Relaxed structures: P-3m1 SnSe2(0001) on P63/mmc SrCuAs(0001)

8 cells of SnSe2(0001) on 6 of SrCuAs(0001), with [11-20] along [01-10]; the film is strained by −4.2% and −4.2% in the plane and +4.1% along its normal. The learned potential PET-MAD placed the film on the substrate, for up to three pairs of terminations. DFT then relaxed up to 6 Å on each side of the interface, with the rest of the substrate held and the rest of the film rigid, and the same atoms of each slab alone.

The interface (36 As, 36 Cu, 64 Se, 32 Sn and 36 Sr atoms), relaxed in r2SCAN+rVV10:
204
Lattice="-6.363 -3.6737 0 6.363 -11.021 0 0 0 64" pbc="T T F"
Sr 0.06 -14.657 7.01
Sr -2.061 -10.983 7.01
Sr -4.182 -7.31 7.01
As 4.216 -9.81 8.688
Cu 2.063 -8.606 8.702
As 2.095 -6.137 8.688
Cu -0.058 -4.932 8.702
As -0.026 -2.463 8.688
Cu -2.179 -1.258 8.702
Cu 0.055 -12.213 8.84
As 0.007 -9.791 8.826
Cu -2.066 -8.54 8.84
As -2.114 -6.118 8.826
Cu -4.187 -4.866 8.84
As -4.235 -2.444 8.826
Sr 2.132 -11.014 10.871
Sr 4.231 -7.353 10.907
Sr 0.011 -7.341 10.871
Sr -2.11 -3.667 10.871
Sr 2.111 -3.68 10.907
Sr -0.011 -0.006 10.907
As 0 -12.245 13.001
Cu 0 -9.796 13.001
Cu 4.242 -9.796 13.001
As -2.121 -8.572 13.001
As 2.121 -8.572 13.001
Cu -2.121 -6.123 13.001
Cu 2.121 -6.123 13.001
As -4.242 -4.898 13.001
As 0 -4.898 13.001
Cu -4.242 -2.449 13.001
Cu 0 -2.449 13.001
As -2.121 -1.225 13.001
Sr 2.121 -11.021 15.129
Sr 0 -7.347 15.129
Sr 4.242 -7.347 15.129
Sr -2.121 -3.674 15.129
Sr 2.121 -3.674 15.129
Sr 0 0 15.129
Cu 0 -12.245 17.257
As 0 -9.796 17.257
As 4.242 -9.796 17.257
Cu -2.121 -8.572 17.257
Cu 2.121 -8.572 17.257
As -2.121 -6.123 17.257
As 2.121 -6.123 17.257
Cu -4.242 -4.898 17.257
Cu 0 -4.898 17.257
As -4.242 -2.449 17.257
As 0 -2.449 17.257
Cu -2.121 -1.225 17.257
Sr 2.121 -11.021 19.385
Sr 0 -7.347 19.385
Sr 4.242 -7.347 19.385
Sr -2.121 -3.674 19.385
Sr 2.121 -3.674 19.385
Sr 0 0 19.385
As 0 -12.245 21.513
Cu 0 -9.796 21.513
Cu 4.242 -9.796 21.513
As -2.121 -8.572 21.513
As 2.121 -8.572 21.513
Cu -2.121 -6.123 21.513
Cu 2.121 -6.123 21.513
As -4.242 -4.898 21.513
As 0 -4.898 21.513
Cu -4.242 -2.449 21.513
Cu 0 -2.449 21.513
As -2.121 -1.225 21.513
Sr 2.121 -11.021 23.642
Sr 0 -7.347 23.642
Sr 4.242 -7.347 23.642
Sr -2.121 -3.674 23.642
Sr 2.121 -3.674 23.642
Sr 0 0 23.642
Cu 0 -12.245 25.77
As 0 -9.796 25.77
As 4.242 -9.796 25.77
Cu -2.121 -8.572 25.77
Cu 2.121 -8.572 25.77
As -2.121 -6.123 25.77
As 2.121 -6.123 25.77
Cu -4.242 -4.898 25.77
Cu 0 -4.898 25.77
As -4.242 -2.449 25.77
As 0 -2.449 25.77
Cu -2.121 -1.225 25.77
Sr 2.133 -11.017 27.887
Sr 0.012 -7.331 27.909
Sr 4.24 -7.343 27.93
Sr -2.108 -3.679 27.906
Sr 2.11 -3.692 27.944
Sr -0.037 -0.022 27.926
Cu 2.081 -13.484 29.948
As -0.014 -12.244 29.939
As -4.28 -4.929 29.9
Cu 0.01 -9.781 30.014
As -2.077 -8.555 30.026
As 2.153 -8.582 30.016
Cu -2.115 -6.134 30.049
Cu 2.222 -6.058 30.118
As -0.023 -4.888 30.112
As -2.146 -1.252 30.082
Cu 4.305 -9.787 30.151
Cu 0.015 -2.434 30.199
Sr 2.026 -11.089 32.034
Sr 0.278 -7.294 32.116
Sr -2.486 -3.757 32.093
Se 2.135 -13.121 34.328
Se 5.262 -11.229 34.301
Se -1.105 -11.097 34.351
Se 2.004 -9.203 34.388
Se -4.224 -5.663 34.542
Se 2.012 -5.629 34.574
Se -1.206 -7.454 34.68
Se -0.984 -3.894 34.651
Sn -0.081 -13.012 35.917
Sn 3.162 -11.192 35.993
Sn 3.172 -7.457 36.108
Sn -0.058 -9.369 36.15
Sn -0.03 -1.917 36.154
Sn -3.299 -7.48 36.338
Sn -3.176 -3.869 36.253
Sn -0.011 -5.717 36.387
Se 1.033 -11.257 37.615
Se 4.222 -9.358 37.62
Se -5.372 -3.729 37.716
Se -2.169 -1.925 37.738
Se -2.148 -9.377 37.813
Se 1.098 -7.609 37.818
Se -2.176 -5.665 37.933
Se 0.949 -3.76 37.898
Se 2.128 -13.102 40.921
Se -1.054 -11.265 40.921
Se 5.309 -11.265 40.921
Se 2.128 -9.428 40.921
Se -1.054 -7.592 40.921
Se -4.235 -5.755 40.921
Se 2.128 -5.755 40.921
Se -1.054 -3.918 40.921
Sn 0.007 -13.1 42.551
Sn 3.188 -11.263 42.551
Sn 0.006 -9.426 42.551
Sn -3.175 -7.59 42.551
Sn 3.188 -7.59 42.551
Sn 0.006 -5.753 42.551
Sn -3.175 -3.916 42.551
Sn 0.007 -2.079 42.551
Se 1.067 -11.266 44.18
Se -2.115 -9.429 44.18
Se 4.248 -9.429 44.18
Se 1.067 -7.593 44.18
Se -2.115 -5.756 44.18
Se -5.296 -3.919 44.18
Se 1.067 -3.919 44.18
Se -2.115 -2.082 44.18
Se 2.128 -13.102 47.395
Se -1.054 -11.265 47.395
Se 5.309 -11.265 47.395
Se 2.128 -9.428 47.395
Se -1.054 -7.592 47.395
Se -4.235 -5.755 47.395
Se 2.128 -5.755 47.395
Se -1.054 -3.918 47.395
Sn 0.007 -13.1 49.026
Sn 3.188 -11.263 49.026
Sn 0.006 -9.426 49.026
Sn -3.175 -7.59 49.026
Sn 3.188 -7.59 49.026
Sn 0.006 -5.753 49.026
Sn -3.175 -3.916 49.026
Sn 0.007 -2.079 49.026
Se 1.067 -11.266 50.654
Se -2.115 -9.429 50.654
Se 4.248 -9.429 50.654
Se 1.067 -7.593 50.654
Se -2.115 -5.756 50.654
Se -5.296 -3.919 50.654
Se 1.067 -3.919 50.654
Se -2.115 -2.082 50.654
Se 2.128 -13.1 53.836
Se -1.054 -11.264 53.836
Se 5.309 -11.264 53.836
Se 2.128 -9.427 53.836
Se -1.054 -7.59 53.836
Se -4.235 -5.753 53.836
Se 2.128 -5.753 53.836
Se -1.054 -3.916 53.836
Sn 0.009 -13.097 55.464
Sn 3.191 -11.261 55.464
Sn 0.009 -9.424 55.464
Sn -3.172 -7.587 55.464
Sn 3.191 -7.587 55.464
Sn 0.009 -5.75 55.464
Sn -3.172 -3.913 55.464
Sn 0.009 -2.076 55.464
Se 1.069 -11.261 57.085
Se -2.113 -9.424 57.085
Se 4.25 -9.424 57.085
Se 1.068 -7.588 57.085
Se -2.113 -5.751 57.085
Se -5.295 -3.914 57.085
Se 1.069 -3.914 57.085
Se -2.113 -2.077 57.085

The strained slab of P-3m1 SnSe2(0001) alone (64 Se and 32 Sn atoms), relaxed in r2SCAN+rVV10:
96
Lattice="-6.363 -3.6737 0 6.363 -11.021 0 0 0 35.84" pbc="T T F"
Se 2.085 -13.038 6.624
Se -1.096 -11.2 6.626
Se 5.266 -11.199 6.625
Se 2.084 -9.365 6.625
Se -1.097 -7.526 6.625
Se -4.277 -5.691 6.624
Se 2.084 -5.69 6.626
Se -1.096 -3.854 6.624
Sn -0.035 -13.038 8.245
Sn 3.146 -11.201 8.245
Sn -0.035 -9.364 8.245
Sn -3.216 -7.527 8.245
Sn 3.146 -7.529 8.245
Sn -0.036 -5.691 8.245
Sn -3.216 -3.854 8.245
Sn -0.035 -2.017 8.245
Se 1.024 -11.2 9.874
Se -2.156 -9.364 9.872
Se 4.205 -9.364 9.874
Se 1.024 -7.527 9.874
Se -2.157 -5.691 9.874
Se -5.338 -3.853 9.873
Se 1.024 -3.853 9.872
Se -2.157 -2.017 9.873
Se 2.082 -13.032 13.052
Se -1.099 -11.195 13.052
Se 5.264 -11.195 13.052
Se 2.082 -9.359 13.052
Se -1.099 -7.522 13.052
Se -4.281 -5.685 13.052
Se 2.082 -5.685 13.052
Se -1.099 -3.848 13.052
Sn -0.039 -13.03 14.682
Sn 3.143 -11.193 14.682
Sn -0.039 -9.357 14.682
Sn -3.22 -7.52 14.682
Sn 3.143 -7.52 14.682
Sn -0.039 -5.683 14.682
Sn -3.22 -3.846 14.682
Sn -0.039 -2.009 14.682
Se 1.021 -11.196 16.311
Se -2.16 -9.36 16.311
Se 4.203 -9.36 16.311
Se 1.021 -7.523 16.311
Se -2.16 -5.686 16.311
Se -5.342 -3.849 16.311
Se 1.021 -3.849 16.311
Se -2.16 -2.012 16.311
Se 2.082 -13.032 19.526
Se -1.099 -11.195 19.526
Se 5.264 -11.195 19.526
Se 2.082 -9.359 19.526
Se -1.099 -7.522 19.526
Se -4.281 -5.685 19.526
Se 2.082 -5.685 19.526
Se -1.099 -3.848 19.526
Sn -0.039 -13.03 21.156
Sn 3.143 -11.193 21.156
Sn -0.039 -9.357 21.156
Sn -3.22 -7.52 21.156
Sn 3.143 -7.52 21.156
Sn -0.039 -5.683 21.156
Sn -3.22 -3.846 21.156
Sn -0.039 -2.009 21.156
Se 1.021 -11.196 22.785
Se -2.16 -9.36 22.785
Se 4.203 -9.36 22.785
Se 1.021 -7.523 22.785
Se -2.16 -5.686 22.785
Se -5.342 -3.849 22.785
Se 1.021 -3.849 22.785
Se -2.16 -2.012 22.785
Se 2.082 -13.031 25.967
Se -1.099 -11.194 25.967
Se 5.264 -11.194 25.967
Se 2.082 -9.357 25.967
Se -1.099 -7.52 25.967
Se -4.281 -5.683 25.967
Se 2.082 -5.683 25.967
Se -1.099 -3.846 25.967
Sn -0.036 -13.028 27.595
Sn 3.145 -11.191 27.595
Sn -0.036 -9.354 27.595
Sn -3.218 -7.517 27.595
Sn 3.145 -7.517 27.595
Sn -0.036 -5.68 27.595
Sn -3.218 -3.844 27.595
Sn -0.036 -2.007 27.595
Se 1.023 -11.191 29.216
Se -2.158 -9.355 29.216
Se 4.205 -9.355 29.216
Se 1.023 -7.518 29.216
Se -2.158 -5.681 29.216
Se -5.34 -3.844 29.216
Se 1.023 -3.844 29.216
Se -2.158 -2.007 29.216
